Relaxed structures: Cu2CrS4

In Cu2CrS4, a fraction x of the Cu atoms was replaced by Ni. Every composition used one cell of 7 atoms with 2 of these sites, and the atoms and the lattice relaxed.

Cu2CrS4 (I-42m), relaxed in vdW-DF-cx (SIESTA):
{"group": "I-42m", "cell": {"a": 5.219, "c": 9.666}, "sites": [["Cr", "2a", 0, 0, 0], ["Cu", "4c", 0, 0.5, 0], ["S", "8i", 0.229, 0.229, 0.8641]]}

CuNiCrS4 (I222), relaxed in rVV10 (our DFT code):
{"group": "I222", "cell": {"a": 5.227, "b": 5.295, "c": 9.806}, "sites": [["Cr", "2a", 0, 0, 0], ["Cu", "2d", 0, 0.5, 0], ["Ni", "2b", 0, 0.5, 0.5], ["S", "8k", 0.2408, 0.2264, 0.8707]]}

CuNiCrS4 (I222), relaxed in vdW-DF-cx (SIESTA):
{"group": "I222", "cell": {"a": 5.128, "b": 5.225, "c": 9.469}, "sites": [["Cr", "2a", 0, 0, 0], ["Cu", "2d", 0, 0.5, 0], ["Ni", "2b", 0, 0.5, 0.5], ["S", "8k", 0.2431, 0.2264, 0.8657]]}

Ni2CrS4 (I-42m), relaxed in rVV10 (our DFT code):
{"group": "I-42m", "cell": {"a": 5.226, "c": 9.662}, "sites": [["Cr", "2a", 0, 0, 0], ["Ni", "4c", 0, 0.5, 0], ["S", "8i", 0.2384, 0.2384, 0.873]]}

Ni2CrS4 (I-42m), relaxed in vdW-DF-cx (SIESTA):
{"group": "I-42m", "cell": {"a": 5.124, "c": 9.311}, "sites": [["Cr", "2a", 0, 0, 0], ["Ni", "4c", 0, 0.5, 0], ["S", "8i", 0.2406, 0.2406, 0.8681]]}
